Relaxed structures from a DFT study of interstitial O near the interface of SiO2 on Si(001) under 1.5% biaxial compression

They can include metastable forms and reference structures, such as a clean host or a free molecule. Learned potentials proposed many of the starting structures, and made any amorphous part.

A periodic cell (H6O70Si133), relaxed in r2SCAN:
209
Lattice="10.7253 0 0 0 10.7253 0 0.5164 0.1638 30.357" pbc="T T T"
O 2.759 8.084 0.117
O 8.163 2.697 0.206
Si 4.328 4.054 0.6
Si 1.605 7.006 0.578
Si 3.87 9.202 0.595
Si 1.239 1.315 0.698
Si 8.971 8.984 0.745
Si 7.122 1.547 0.759
Si 9.278 3.757 0.792
Si 7.301 7.284 0.753
Si 2.752 5.335 1.83
Si 2.773 0.07 1.941
Si 8.183 5.467 1.959
Si 0.078 8.12 1.955
Si 5.467 8.112 1.954
Si 5.572 2.749 2.053
Si 8.159 10.706 2.114
Si 10.734 2.612 2.176
Si 4.124 1.399 3.326
Si 1.439 4.056 3.332
Si 4.128 6.674 3.271
Si 1.431 9.453 3.348
Si 6.864 4.13 3.4
Si 9.546 6.742 3.373
Si 6.708 9.453 3.431
Si 9.465 1.275 3.544
Si 2.781 2.723 4.72
Si 0.142 5.416 4.737
Si 5.455 5.411 4.748
Si 2.794 8.051 4.669
Si 8.137 8.082 4.721
Si 5.391 0.071 4.774
Si 8.14 2.731 4.782
Si 0.137 10.705 4.84
Si 1.459 1.376 6.143
Si 6.741 1.413 6.113
Si 4.114 4.06 6.116
Si 9.505 4.096 6.094
Si 1.476 6.742 6.122
Si 6.803 6.76 6.123
Si 4.089 9.4 6.12
Si 9.475 9.383 6.158
Si 8.082 0.045 7.438
Si 10.834 2.768 7.449
Si 5.438 2.737 7.515
Si 2.798 5.392 7.524
Si 8.149 5.406 7.484
Si 10.836 8.045 7.518
Si 5.466 8.092 7.516
Si 2.778 10.743 7.525
Si 9.261 1.599 8.707
Si 4.14 1.355 8.879
Si 1.473 4.008 8.895
Si 6.744 4.136 8.868
Si 4.142 6.737 8.914
Si 9.524 6.683 8.886
Si 1.491 9.342 8.904
Si 6.825 9.425 8.898
O 10.067 0.816 9.864
Si 8.189 8.037 10.232
Si 2.826 2.664 10.287
Si 8.039 2.821 10.257
Si 10.867 5.335 10.262
Si 5.47 5.42 10.302
Si 2.818 8.043 10.315
Si 5.473 10.765 10.264
Si 0.354 10.49 10.559
Si 9.55 3.991 11.645
Si 6.808 1.365 11.651
Si 4.195 4 11.668
Si 1.504 6.623 11.661
Si 6.894 6.7 11.662
Si 9.528 9.216 11.733
Si 4.175 9.42 11.666
Si 1.637 1.282 11.766
Si 8.135 10.657 12.947
Si 10.915 2.623 13.003
Si 5.543 8.076 12.977
Si 5.514 2.7 13.128
Si 2.891 5.331 13.059
Si 8.241 5.339 13.058
Si 10.829 7.847 13.059
Si 2.927 10.717 13.18
Si 9.478 1.263 14.25
Si 1.452 9.248 14.291
Si 1.554 3.956 14.405
Si 4.255 6.761 14.378
Si 6.827 9.369 14.433
Si 6.899 4.075 14.495
Si 4.221 1.363 14.591
Si 9.535 6.615 14.555
Si 10.77 10.552 15.561
Si 8.264 2.607 15.722
Si 2.808 8.027 15.708
Si 10.964 5.263 15.817
Si 5.736 5.654 15.832
Si 8.176 8.046 15.845
Si 3.035 2.89 15.941
Si 5.551 10.704 15.9
O 1.121 0.843 16.269
Si 9.972 3.547 17.003
Si 4.214 4.519 17.052
Si 1.811 6.442 17.098
Si 3.943 9.482 17.101
Si 9.337 9.577 17.118
Si 7.194 1.102 17.158
Si 0.85 1.933 17.439
O 2.359 2.544 17.458
Si 6.834 7.012 17.478
O 3.034 5.501 17.634
O 8.294 10.721 17.665
H 3.028 10.424 17.799
O 4.986 3.905 18.342
H 9.573 3.904 18.373
O 1.156 7.088 18.437
O 6.697 1.902 18.489
O 9.908 8.84 18.465
Si 5.284 8.393 18.616
O 0.326 1.124 18.74
Si 6.252 3.315 19.131
O 7.499 4.353 19.164
O 9.488 6.286 19.172
Si 10.534 7.529 19.191
Si 7.907 5.92 19.358
O 5.899 9.664 19.485
O 4.65 7.377 19.75
Si 10.744 1.194 20.322
O 5.768 3.074 20.636
O 9.16 1.137 20.704
O 10.938 7.95 20.697
O 0.624 2.582 20.844
O 7.629 6.262 20.937
O 4.527 0.779 20.986
Si 5.532 10.242 20.961
O 0.714 10.6 20.962
O 3.185 2.986 21.262
Si 4.449 7.519 21.357
Si 4.624 2.32 21.482
Si 10.793 9.269 21.619
O 6.893 10.746 21.644
O 1.445 4.902 21.723
O 2.929 7.145 21.737
Si 1.693 3.29 21.812
O 4.812 9.042 21.779
O 9.201 9.508 21.836
Si 8.461 0.222 21.856
O 5.403 6.517 22.18
Si 6.919 6.012 22.379
Si 2.238 5.984 22.62
O 6.937 4.457 22.845
O 5.119 2.475 23.02
O 0.799 9.059 23.031
O 8.668 0.9 23.303
O 1.43 2.683 23.285
O 3.388 5.147 23.391
O 7.579 6.88 23.577
Si 6.137 3.445 23.834
O 1.306 6.614 23.772
H 1.885 3.053 24.049
Si 0.644 8.008 24.239
O 9.831 7.72 24.534
Si 7.991 1.149 24.742
O 7.139 2.518 24.687
O 5.306 4.332 24.906
Si 3.856 5.03 24.924
Si 8.418 7.107 24.94
O 7.046 10.614 25.158
O 1.327 8.613 25.547
O 2.728 4.073 25.593
O 3.933 6.474 25.627
O 8.586 5.693 25.727
O 9.191 1.336 25.805
O 7.75 8.177 25.955
O 5.258 8.754 26.016
Si 6.734 9.409 26.198
H 2.792 10.545 26.262
O 0.72 2.63 26.447
Si 4.399 7.567 26.727
Si 2.07 9.37 26.759
Si 9.958 2.185 26.933
Si 2.001 3.489 26.908
O 9.141 3.546 27.244
Si 8.808 5.131 27.229
O 3.109 8.28 27.387
O 3.04 2.517 27.666
O 5.159 4.117 27.709
O 6.855 10.015 27.702
O 1.628 4.724 27.875
O 10.03 5.965 27.918
O 5.263 6.785 27.854
O 0.989 9.837 27.864
O 5.336 1.426 28.009
O 7.466 5.349 28.089
O 10.108 1.214 28.22
Si 4.494 2.763 28.318
Si 5.894 5.401 28.4
Si 6.079 0.208 28.783
Si 0.556 5.468 28.826
Si 10.785 10.635 28.907
O 9.685 9.615 29.521
O 1.322 6.666 29.587
O 5.006 10.023 29.584
H 7.532 7.224 29.675
O 7.111 0.883 29.815
O 4.367 3.033 29.911
O 10.708 4.401 29.888
O 5.661 5.298 30.008
H 2.258 2.449 30.081
O 0.905 0.366 30.202

A periodic cell (H6O70Si133), relaxed in r2SCAN:
209
Lattice="10.7253 0 0 0 10.7253 0 0.5164 0.1638 30.357" pbc="T T T"
O 2.731 8.046 0.087
O 8.178 2.606 0.178
Si 3.855 9.157 0.545
Si 4.349 4.014 0.607
Si 1.602 6.956 0.57
Si 1.264 1.29 0.705
Si 9.284 3.684 0.745
Si 7.309 7.229 0.743
Si 8.982 8.934 0.745
Si 7.124 1.484 0.755
Si 2.764 5.294 1.845
Si 2.818 0.037 1.927
Si 8.182 5.376 1.914
Si 5.44 8.06 1.897
Si 0.087 8.062 1.961
Si 5.591 2.699 2.071
Si 8.172 10.657 2.113
Si 10.754 2.6 2.168
Si 4.138 6.636 3.271
Si 9.569 6.609 3.315
Si 1.468 9.416 3.306
Si 4.164 1.346 3.364
Si 1.464 4.019 3.362
Si 6.883 4.073 3.417
Si 6.664 9.407 3.359
Si 9.477 1.257 3.515
Si 8.055 7.926 4.542
Si 2.797 8.029 4.679
Si 2.787 2.658 4.759
Si 8.17 2.669 4.828
Si 0.151 5.374 4.798
Si 5.464 5.365 4.755
Si 0.165 10.669 4.782
Si 5.475 10.747 4.83
Si 9.404 9.255 5.815
Si 4.136 4.015 6.129
Si 6.822 6.703 6.126
Si 1.437 6.791 6.148
Si 4.118 9.36 6.121
Si 1.454 1.308 6.184
Si 6.879 1.301 6.21
Si 9.54 4.012 6.162
Si 8.176 5.355 7.503
Si 5.485 8.053 7.507
Si 2.824 10.704 7.533
Si 0.137 2.685 7.555
Si 5.516 2.676 7.568
Si 2.793 5.414 7.552
Si 10.641 8.288 7.695
Si 8.438 10.508 7.691
O 9.795 9.652 8.326
Si 4.14 1.353 8.901
Si 1.496 4.018 8.914
Si 6.849 4.047 8.923
Si 4.188 6.71 8.929
Si 9.511 6.652 8.91
Si 6.789 9.389 8.915
Si 9.522 1.444 9.008
Si 1.579 9.381 8.991
Si 2.834 2.687 10.311
Si 10.88 5.345 10.285
Si 5.528 5.376 10.308
Si 8.154 8.014 10.264
Si 2.892 8.052 10.348
Si 0.178 10.752 10.304
Si 5.482 10.774 10.282
Si 8.176 2.761 10.361
Si 9.505 9.371 11.608
Si 1.51 1.346 11.705
Si 6.797 1.388 11.69
Si 4.196 4.029 11.682
Si 9.567 4.059 11.729
Si 1.505 6.675 11.661
Si 6.872 6.711 11.7
Si 4.182 9.461 11.706
Si 10.805 7.978 12.971
Si 5.536 8.107 13.009
Si 8.118 10.682 12.966
Si 5.497 2.736 13.149
Si 10.919 2.688 13.062
Si 2.884 5.372 13.064
Si 8.221 5.389 13.103
Si 2.841 10.779 13.124
Si 9.464 1.3 14.261
Si 1.427 9.3 14.283
Si 1.569 4.008 14.439
Si 4.242 6.795 14.393
Si 6.886 4.103 14.521
Si 9.544 6.714 14.512
Si 6.826 9.392 14.456
Si 4.169 1.392 14.568
Si 10.752 10.594 15.578
Si 8.256 2.642 15.739
Si 2.789 8.073 15.698
Si 10.955 5.34 15.794
Si 5.721 5.685 15.846
Si 8.182 8.085 15.86
Si 5.52 10.741 15.88
Si 3.038 2.923 15.967
O 1.106 0.89 16.274
Si 9.971 3.614 16.987
Si 4.2 4.562 17.077
Si 1.794 6.495 17.091
Si 3.935 9.511 17.101
Si 9.318 9.622 17.141
Si 7.164 1.138 17.153
Si 0.836 1.983 17.442
O 2.352 2.573 17.481
Si 6.837 7.035 17.48
O 3.008 5.546 17.633
O 8.253 10.753 17.675
H 3.025 10.449 17.813
O 4.962 3.976 18.387
H 9.581 3.977 18.357
O 1.14 7.147 18.429
O 6.642 1.936 18.476
O 9.881 8.887 18.495
Si 5.282 8.413 18.61
O 11.016 1.171 18.734
Si 6.231 3.347 19.141
O 7.495 4.366 19.169
O 9.482 6.317 19.171
Si 10.52 7.567 19.194
Si 7.904 5.935 19.356
O 5.888 9.684 19.486
O 4.653 7.391 19.745
Si 10.726 1.219 20.319
O 5.762 3.084 20.648
O 9.143 1.158 20.708
O 10.936 7.968 20.703
O 0.61 2.601 20.851
O 7.633 6.266 20.94
O 4.514 0.787 20.995
Si 5.523 10.253 20.964
O 0.698 10.621 20.953
O 3.177 2.995 21.27
Si 4.455 7.524 21.353
Si 4.616 2.328 21.488
Si 10.784 9.289 21.618
O 1.44 4.912 21.734
O 2.935 7.146 21.734
O 6.881 10.761 21.65
Si 1.684 3.3 21.818
O 4.815 9.046 21.783
O 9.191 9.521 21.831
Si 8.451 0.234 21.856
O 5.405 6.517 22.176
Si 6.92 6.01 22.377
Si 2.244 5.992 22.623
O 6.94 4.454 22.848
O 5.112 2.479 23.027
O 0.787 9.081 23.033
O 8.665 0.901 23.307
O 1.42 2.689 23.29
O 3.389 5.148 23.396
O 7.584 6.876 23.575
Si 6.14 3.441 23.836
O 1.323 6.635 23.776
H 1.897 3.041 24.048
Si 0.647 8.023 24.238
O 9.838 7.712 24.537
Si 7.982 1.134 24.744
O 7.135 2.507 24.693
O 5.315 4.332 24.91
Si 3.856 5.009 24.926
Si 8.425 7.094 24.934
O 7.034 10.594 25.145
O 1.325 8.634 25.546
O 2.741 4.022 25.579
O 8.59 5.676 25.717
O 3.917 6.442 25.653
O 9.176 1.304 25.817
O 7.754 8.16 25.952
O 5.258 8.721 26.014
Si 6.731 9.386 26.185
H 2.815 10.539 26.279
O 0.721 2.586 26.444
Si 4.396 7.544 26.736
Si 2.081 9.367 26.764
Si 9.956 2.154 26.934
Si 2.002 3.453 26.893
O 9.148 3.524 27.234
Si 8.804 5.106 27.216
O 3.107 8.264 27.388
O 3.034 2.494 27.68
O 5.144 4.101 27.713
O 6.857 9.995 27.687
O 1.622 4.707 27.833
O 10.019 5.942 27.917
O 5.258 6.766 27.87
O 1.009 9.833 27.878
O 5.341 1.409 27.997
O 7.459 5.317 28.074
O 10.107 1.19 28.229
Si 4.492 2.74 28.319
Si 5.891 5.377 28.401
Si 6.062 0.174 28.764
Si 0.549 5.421 28.803
Si 10.794 10.617 28.919
O 9.705 9.579 29.527
O 4.97 9.977 29.526
O 1.313 6.6 29.592
H 7.564 7.182 29.659
O 7.076 0.819 29.831
O 10.706 4.322 29.834
O 4.386 2.997 29.917
O 5.674 5.262 30.014
H 2.276 2.416 30.077
O 0.904 0.35 30.223

A periodic cell (H6O70Si133, charge +1, net moment 1 μB), relaxed in r2SCAN:
209
Lattice="10.7253 0 0 0 10.7253 0 0.5164 0.1638 30.357" pbc="T T T"
O 2.747 8.095 0.13
O 8.176 2.691 0.22
Si 4.323 4.053 0.578
Si 1.595 7.01 0.565
Si 3.865 9.212 0.586
Si 1.234 1.318 0.679
Si 7.121 1.547 0.747
Si 7.283 7.281 0.732
Si 8.947 8.98 0.719
Si 9.288 3.76 0.789
Si 2.749 5.334 1.829
Si 2.771 0.085 1.94
Si 0.044 8.11 1.946
Si 5.46 8.113 1.949
Si 5.57 2.758 2.047
Si 8.181 5.478 1.952
Si 8.155 10.701 2.114
Si 10.748 2.614 2.182
Si 4.137 1.405 3.325
Si 1.446 4.059 3.34
Si 4.121 6.678 3.254
Si 1.382 9.468 3.298
Si 6.86 4.151 3.38
Si 9.545 6.722 3.392
Si 6.708 9.444 3.429
Si 9.458 1.281 3.532
Si 2.725 8.051 4.601
Si 2.794 2.73 4.731
Si 8.132 8.072 4.734
Si 5.411 0.083 4.782
Si 8.145 2.765 4.771
Si 0.138 5.383 4.78
Si 5.463 5.432 4.754
Si 0.118 10.698 4.85
Si 3.99 9.42 6.004
Si 1.448 1.386 6.13
Si 6.78 1.448 6.108
Si 4.138 4.072 6.115
Si 1.478 6.747 6.117
Si 6.803 6.769 6.149
Si 9.507 4.055 6.159
Si 9.461 9.368 6.174
Si 5.322 8.13 7.376
Si 8.138 0.112 7.453
Si 10.842 2.699 7.544
Si 5.468 2.753 7.528
Si 2.823 5.41 7.526
Si 8.165 5.405 7.539
Si 10.843 8.038 7.539
Si 2.761 10.749 7.502
Si 6.569 9.614 8.653
Si 4.107 1.392 8.848
Si 9.502 1.343 8.919
Si 1.529 3.993 8.885
Si 6.852 4.042 8.914
Si 9.654 6.577 8.927
Si 4.179 6.75 8.905
Si 1.46 9.387 8.897
O 7.36 8.433 9.421
Si 5.418 0.112 10.258
Si 2.843 2.688 10.296
Si 8.18 2.693 10.318
Si 0.232 5.26 10.311
Si 5.545 5.396 10.302
Si 2.811 8.06 10.296
Si 10.855 10.71 10.296
Si 8.399 7.763 10.461
Si 4.176 9.417 11.64
Si 1.522 1.308 11.651
Si 6.796 1.365 11.674
Si 4.219 4.024 11.667
Si 9.578 3.978 11.703
Si 1.531 6.644 11.669
Si 9.554 9.336 11.688
Si 6.923 6.581 11.796
Si 10.931 2.624 13.05
Si 10.851 7.928 13.022
Si 5.555 8.075 12.977
Si 8.101 10.648 12.969
Si 5.513 2.715 13.146
Si 2.911 5.347 13.072
Si 2.849 10.724 13.092
Si 8.252 5.259 13.165
Si 9.468 1.25 14.257
Si 1.47 9.257 14.31
Si 1.582 3.966 14.421
Si 4.276 6.765 14.391
Si 4.171 1.356 14.537
Si 9.557 6.655 14.524
Si 6.821 9.353 14.455
Si 6.896 4.024 14.576
Si 10.762 10.549 15.58
Si 2.829 8.032 15.72
Si 8.285 2.577 15.772
Si 10.98 5.295 15.8
Si 5.745 5.656 15.859
Si 8.184 8.037 15.854
Si 5.525 10.719 15.875
Si 3.052 2.885 15.953
O 1.1 0.875 16.252
Si 9.99 3.583 17.003
Si 4.219 4.518 17.074
Si 1.817 6.451 17.108
Si 3.953 9.492 17.109
Si 9.33 9.569 17.139
Si 7.18 1.087 17.176
Si 0.851 1.949 17.444
O 2.373 2.528 17.463
Si 6.851 7.006 17.497
O 3.026 5.492 17.638
O 8.248 10.677 17.679
H 3.023 10.425 17.8
O 4.991 3.915 18.364
H 9.595 3.953 18.369
O 1.157 7.096 18.441
O 6.674 1.892 18.497
O 9.902 8.832 18.48
Si 5.298 8.402 18.625
O 11.026 1.128 18.724
Si 6.254 3.309 19.15
O 7.51 4.338 19.169
O 9.498 6.278 19.186
Si 10.538 7.526 19.209
Si 7.92 5.904 19.375
O 5.903 9.674 19.491
O 4.652 7.382 19.744
Si 10.741 1.199 20.315
O 9.16 1.145 20.705
O 5.774 3.068 20.653
O 10.944 7.954 20.71
O 0.631 2.589 20.817
O 7.636 6.25 20.948
O 0.716 10.605 20.95
O 4.526 0.777 20.999
Si 5.535 10.244 20.972
O 3.187 2.989 21.262
Si 4.45 7.517 21.355
Si 4.622 2.318 21.495
Si 10.8 9.28 21.625
O 1.444 4.907 21.71
O 2.928 7.148 21.728
O 6.896 10.75 21.652
Si 1.691 3.295 21.8
O 4.822 9.036 21.782
O 9.208 9.519 21.842
Si 8.465 0.231 21.863
O 5.398 6.503 22.167
Si 6.913 6.004 22.385
Si 2.234 5.988 22.611
O 6.936 4.45 22.853
O 5.111 2.474 23.034
O 0.807 9.075 23.038
O 8.669 0.914 23.307
O 1.411 2.684 23.268
O 3.383 5.15 23.384
O 7.559 6.88 23.584
Si 6.132 3.444 23.844
O 1.305 6.62 23.763
H 1.872 3.042 24.033
Si 0.639 8.011 24.234
O 9.822 7.72 24.51
Si 7.987 1.151 24.745
O 7.131 2.518 24.704
O 5.301 4.339 24.91
Si 3.849 5.033 24.915
Si 8.415 7.108 24.934
O 7.046 10.611 25.154
O 2.724 4.073 25.585
O 3.92 6.476 25.625
O 1.302 8.601 25.561
O 8.591 5.694 25.724
O 9.181 1.33 25.818
O 7.755 8.175 25.96
O 5.259 8.751 26.007
Si 6.735 9.405 26.189
H 2.775 10.546 26.237
O 0.714 2.628 26.439
Si 4.394 7.571 26.716
Si 2.064 9.372 26.749
Si 9.954 2.187 26.931
Si 1.995 3.488 26.894
Si 8.803 5.132 27.224
O 9.142 3.549 27.254
O 3.111 8.292 27.383
O 3.031 2.516 27.661
O 5.151 4.118 27.706
O 6.851 10.01 27.699
O 1.622 4.72 27.868
O 10.02 5.968 27.927
O 5.254 6.788 27.85
O 1.004 9.846 27.875
O 5.333 1.428 28.003
O 7.46 5.35 28.085
O 10.115 1.226 28.23
Si 4.485 2.763 28.305
Si 5.887 5.404 28.385
Si 6.078 0.209 28.769
Si 0.554 5.468 28.814
Si 10.785 10.639 28.903
O 9.678 9.614 29.506
O 1.326 6.667 29.575
O 5.004 10.031 29.584
H 7.511 7.211 29.659
O 7.109 0.886 29.808
O 4.357 3.029 29.904
O 10.719 4.409 29.896
H 2.235 2.445 30.045
O 5.653 5.301 29.999
O 0.884 0.356 30.225

A periodic cell (H6O70Si133), relaxed in r2SCAN:
209
Lattice="10.7253 0 0 0 10.7253 0 0.5164 0.1638 30.357" pbc="T T T"
O 2.808 8.035 0.123
O 8.22 2.634 0.214
Si 4.38 4.008 0.601
Si 1.658 6.953 0.584
Si 3.923 9.152 0.592
Si 1.294 1.271 0.704
Si 7.172 1.488 0.761
Si 9.334 3.698 0.795
Si 7.36 7.222 0.758
Si 9.026 8.925 0.754
Si 2.803 5.281 1.835
Si 2.843 0.026 1.937
Si 5.522 8.055 1.946
Si 5.625 2.689 2.049
Si 8.241 5.404 1.963
Si 0.132 8.054 1.968
Si 8.21 10.645 2.117
Si 0.065 2.559 2.187
Si 4.192 1.343 3.349
Si 1.5 3.999 3.346
Si 4.19 6.616 3.263
Si 1.504 9.4 3.325
Si 6.93 4.05 3.396
Si 9.609 6.657 3.388
Si 6.762 9.386 3.433
Si 9.521 1.21 3.543
Si 2.843 2.672 4.739
Si 5.513 5.327 4.721
Si 2.855 7.999 4.651
Si 8.192 8.006 4.711
Si 8.198 2.656 4.796
Si 0.194 5.324 4.776
Si 0.225 10.651 4.813
Si 5.474 10.739 4.798
Si 4.189 4.006 6.132
Si 9.57 3.972 6.147
Si 6.868 6.648 6.09
Si 1.548 6.688 6.107
Si 4.141 9.345 6.109
Si 9.576 9.307 6.1
Si 1.513 1.324 6.153
Si 6.838 1.336 6.164
Si 5.507 7.979 7.438
Si 8.267 10.698 7.429
Si 0.156 2.64 7.549
Si 5.513 2.68 7.539
Si 8.206 5.313 7.489
Si 2.859 5.358 7.522
Si 0.181 7.988 7.493
Si 2.822 10.686 7.521
Si 7.069 9.16 8.685
Si 9.637 6.571 8.849
Si 9.498 1.315 8.924
Si 4.111 1.375 8.876
Si 1.517 3.992 8.893
Si 6.852 4.026 8.909
Si 4.178 6.721 8.919
Si 1.454 9.371 8.895
O 6.375 10.002 9.881
Si 8.298 7.887 10.174
Si 2.823 2.689 10.306
Si 8.146 2.677 10.316
Si 0.191 5.284 10.282
Si 5.514 5.368 10.285
Si 2.806 8.074 10.292
Si 10.848 10.707 10.287
Si 5.259 0.261 10.526
Si 1.472 6.687 11.646
Si 6.857 6.735 11.627
Si 9.436 9.359 11.585
Si 1.457 1.348 11.659
Si 9.515 4.027 11.678
Si 4.164 4.056 11.683
Si 6.718 1.523 11.806
Si 4.004 9.484 11.757
Si 5.494 8.137 12.939
Si 8.037 10.694 12.938
Si 10.864 2.681 13.033
Si 10.756 7.988 12.953
Si 2.848 5.399 13.053
Si 8.168 5.391 13.054
Si 2.707 0.071 13.172
Si 5.435 2.839 13.235
Si 9.411 1.29 14.238
Si 1.336 9.296 14.318
Si 1.53 4.01 14.407
Si 4.231 6.815 14.361
Si 6.762 9.401 14.432
Si 9.492 6.711 14.475
Si 4.098 1.412 14.569
Si 6.851 4.169 14.558
Si 10.679 10.605 15.598
Si 8.213 2.65 15.716
Si 2.766 8.081 15.671
Si 10.909 5.343 15.757
Si 8.136 8.095 15.826
Si 5.682 5.736 15.871
Si 5.457 10.75 15.862
Si 2.992 2.947 15.965
O 1.049 0.905 16.266
Si 9.925 3.625 16.962
Si 7.098 1.158 17.13
Si 4.151 4.591 17.078
Si 1.748 6.51 17.053
Si 3.89 9.512 17.102
Si 9.243 9.639 17.14
Si 0.786 2.001 17.432
O 2.301 2.592 17.472
Si 6.812 7.073 17.486
O 2.945 5.56 17.629
O 8.164 10.758 17.665
H 2.966 10.448 17.801
H 9.522 3.997 18.326
O 6.578 1.966 18.446
O 4.906 4.01 18.394
O 1.08 7.198 18.364
O 9.79 8.896 18.495
Si 5.258 8.438 18.62
O 10.965 1.196 18.726
Si 6.183 3.372 19.13
O 7.45 4.387 19.147
O 9.457 6.317 19.157
Si 10.473 7.585 19.17
Si 7.876 5.95 19.351
O 5.852 9.717 19.488
O 4.662 7.402 19.761
Si 10.7 1.238 20.317
O 5.736 3.102 20.642
O 9.122 1.177 20.718
O 10.918 7.983 20.67
O 0.597 2.615 20.846
O 7.621 6.27 20.937
O 0.679 10.635 20.931
O 4.495 0.804 21.01
Si 5.504 10.273 20.975
O 3.16 3.009 21.283
Si 4.459 7.535 21.369
Si 4.6 2.346 21.496
Si 10.771 9.299 21.596
O 1.427 4.926 21.737
O 2.939 7.147 21.735
O 6.868 10.773 21.656
Si 1.665 3.312 21.823
O 4.801 9.063 21.793
O 9.179 9.53 21.821
Si 8.438 0.243 21.863
O 5.419 6.547 22.206
Si 6.931 6.019 22.387
Si 2.24 5.998 22.626
O 6.939 4.461 22.848
O 5.109 2.493 23.03
O 0.789 9.086 23
O 8.662 0.899 23.316
O 1.391 2.702 23.292
O 3.384 5.151 23.397
O 7.635 6.868 23.573
Si 6.141 3.449 23.841
O 1.319 6.649 23.773
H 1.865 3.051 24.054
Si 0.667 8.051 24.227
O 9.861 7.763 24.566
O 7.132 2.511 24.696
Si 7.985 1.141 24.756
O 5.317 4.344 24.911
Si 3.856 5.018 24.927
Si 8.46 7.103 24.942
O 7.044 10.598 25.161
O 1.39 8.679 25.502
O 2.743 4.033 25.585
O 3.919 6.455 25.646
O 8.655 5.689 25.725
O 9.184 1.322 25.822
O 7.756 8.152 25.953
O 5.266 8.727 26.029
Si 6.744 9.384 26.196
H 2.86 10.56 26.319
O 0.743 2.58 26.456
Si 4.403 7.544 26.741
Si 2.109 9.382 26.76
Si 9.974 2.157 26.945
Si 2.023 3.448 26.905
Si 8.844 5.118 27.229
O 9.177 3.533 27.25
O 3.114 8.264 27.394
O 3.07 2.487 27.667
O 5.189 4.083 27.707
O 6.888 9.983 27.7
O 1.003 9.827 27.847
O 1.648 4.69 27.86
O 10.056 5.942 27.949
O 5.264 6.753 27.866
O 5.368 1.389 28.011
O 7.484 5.339 28.06
O 10.119 1.187 28.235
Si 4.526 2.728 28.316
Si 5.917 5.371 28.395
Si 6.114 0.171 28.783
Si 0.591 5.426 28.833
Si 10.813 10.61 28.913
O 9.734 9.572 29.534
O 1.371 6.614 29.595
O 5.046 9.976 29.577
H 7.6 7.158 29.68
O 7.152 0.837 29.813
O 4.41 2.993 29.911
O 10.759 4.344 29.888
O 5.707 5.255 30.006
H 2.308 2.413 30.092
O 0.951 0.335 30.2
